Relaxed structures from a DFT study of the reaction PH3(g) → PH2* + H* (dissociative adsorption) at the two atoms of one dimer (bare Si and bare Si) on clean Si(001)-2×1, calculated in a cell of four dimers

They can include metastable forms and reference structures, such as a clean host or a free molecule. Learned potentials proposed many of the starting structures, and made any amorphous part.

A slab (H19PSi56), relaxed in r2SCAN+rVV10 with the first 32 atoms held:
76
Lattice="10.8716 0 0 0 10.8716 0 0 0 25" pbc="T T F"
H 1.917 0.801 6
H 7.353 0.801 6
H 0.801 1.917 6
H 6.237 1.917 6
H 4.635 3.519 6
H 10.07 3.519 6
H 3.519 4.635 6
H 8.955 4.635 6
H 1.917 6.237 6
H 7.353 6.237 6
H 0.801 7.353 6
H 6.237 7.353 6
H 4.635 8.955 6
H 10.07 8.955 6
H 3.519 10.07 6
H 8.955 10.07 6
Si 2.718 0 6.968
Si 8.154 0 6.968
Si 0 2.718 6.968
Si 5.436 2.718 6.968
Si 2.718 5.436 6.968
Si 8.154 5.436 6.968
Si 0 8.154 6.968
Si 5.436 8.154 6.968
Si 4.077 1.359 8.327
Si 9.513 1.359 8.327
Si 1.359 4.077 8.327
Si 6.795 4.077 8.327
Si 4.077 6.795 8.327
Si 9.513 6.795 8.327
Si 1.359 9.513 8.327
Si 6.795 9.513 8.327
Si 5.448 0.015 9.683
Si 8.112 2.676 9.685
Si 2.759 2.759 9.681
Si 0.015 5.448 9.683
Si 5.424 5.424 9.684
Si 2.676 8.112 9.685
Si 8.199 8.199 9.68
Si 10.857 10.857 9.683
Si 1.377 1.376 10.94
Si 9.498 4.059 10.944
Si 6.818 6.817 10.937
Si 4.059 9.498 10.944
Si 6.778 1.336 11.141
Si 4.093 4.093 11.135
Si 1.336 6.778 11.141
Si 9.531 9.531 11.141
Si 2.711 -0.001 12.269
Si -0.001 2.711 12.269
Si 8.157 5.435 12.257
Si 5.435 8.157 12.257
Si 5.433 2.716 12.541
Si 2.716 5.433 12.541
Si 10.859 8.147 12.552
Si 8.147 10.859 12.552
Si 3.927 1.355 13.797
Si 9.507 1.501 13.804
Si 1.354 3.927 13.797
Si 6.945 4.1 13.753
Si 9.338 6.8 13.811
Si 4.1 6.946 13.753
Si 6.799 9.338 13.811
Si 1.501 9.507 13.804
Si 10.159 4.742 14.513
Si 4.742 10.16 14.513
Si 0.694 0.694 14.55
Si 6.042 6.043 14.752
Si 8.583 3.176 15.222
Si 3.175 8.584 15.222
Si 2.275 2.275 15.254
Si 7.71 7.71 15.32
H 4.257 4.266 16.654
P 5.262 5.257 16.756
H 6.209 4.64 17.593
H 4.668 6.202 17.612

A slab (H19PSi56), relaxed in r2SCAN+rVV10 with the first 32 atoms held:
76
Lattice="10.8716 0 0 0 10.8716 0 0 0 25" pbc="T T F"
H 1.917 0.801 6
H 7.353 0.801 6
H 0.801 1.917 6
H 6.237 1.917 6
H 4.635 3.519 6
H 10.07 3.519 6
H 3.519 4.635 6
H 8.955 4.635 6
H 1.917 6.237 6
H 7.353 6.237 6
H 0.801 7.353 6
H 6.237 7.353 6
H 4.635 8.955 6
H 10.07 8.955 6
H 3.519 10.07 6
H 8.955 10.07 6
Si 2.718 0 6.968
Si 8.154 0 6.968
Si 0 2.718 6.968
Si 5.436 2.718 6.968
Si 2.718 5.436 6.968
Si 8.154 5.436 6.968
Si 0 8.154 6.968
Si 5.436 8.154 6.968
Si 4.077 1.359 8.327
Si 9.513 1.359 8.327
Si 1.359 4.077 8.327
Si 6.795 4.077 8.327
Si 4.077 6.795 8.327
Si 9.513 6.795 8.327
Si 1.359 9.513 8.327
Si 6.795 9.513 8.327
Si 5.448 0.015 9.683
Si 8.112 2.676 9.685
Si 2.76 2.759 9.681
Si 0.015 5.448 9.684
Si 5.424 5.424 9.683
Si 2.676 8.112 9.685
Si 8.199 8.199 9.68
Si 10.857 10.857 9.683
Si 1.376 1.377 10.94
Si 9.497 4.06 10.944
Si 6.817 6.817 10.937
Si 4.06 9.498 10.944
Si 6.778 1.337 11.141
Si 4.094 4.093 11.135
Si 1.337 6.778 11.141
Si 9.531 9.531 11.14
Si -0.001 2.712 12.268
Si 8.156 5.435 12.258
Si 5.435 8.158 12.257
Si 2.711 10.87 12.269
Si 5.434 2.716 12.542
Si 2.716 5.433 12.542
Si 10.86 8.146 12.551
Si 8.147 10.859 12.551
Si 3.928 1.354 13.796
Si 9.507 1.501 13.803
Si 1.354 3.928 13.797
Si 6.945 4.1 13.755
Si 9.339 6.8 13.81
Si 4.101 6.945 13.752
Si 6.8 9.338 13.81
Si 1.502 9.506 13.804
Si 0.694 0.693 14.549
Si 10.159 4.742 14.514
Si 4.743 10.16 14.512
Si 6.046 6.047 14.748
Si 8.584 3.175 15.222
Si 3.177 8.583 15.223
Si 2.275 2.274 15.252
Si 7.712 7.712 15.322
H 4.272 4.312 16.704
P 5.273 5.309 16.771
H 6.223 4.725 17.627
H 4.674 6.279 17.594
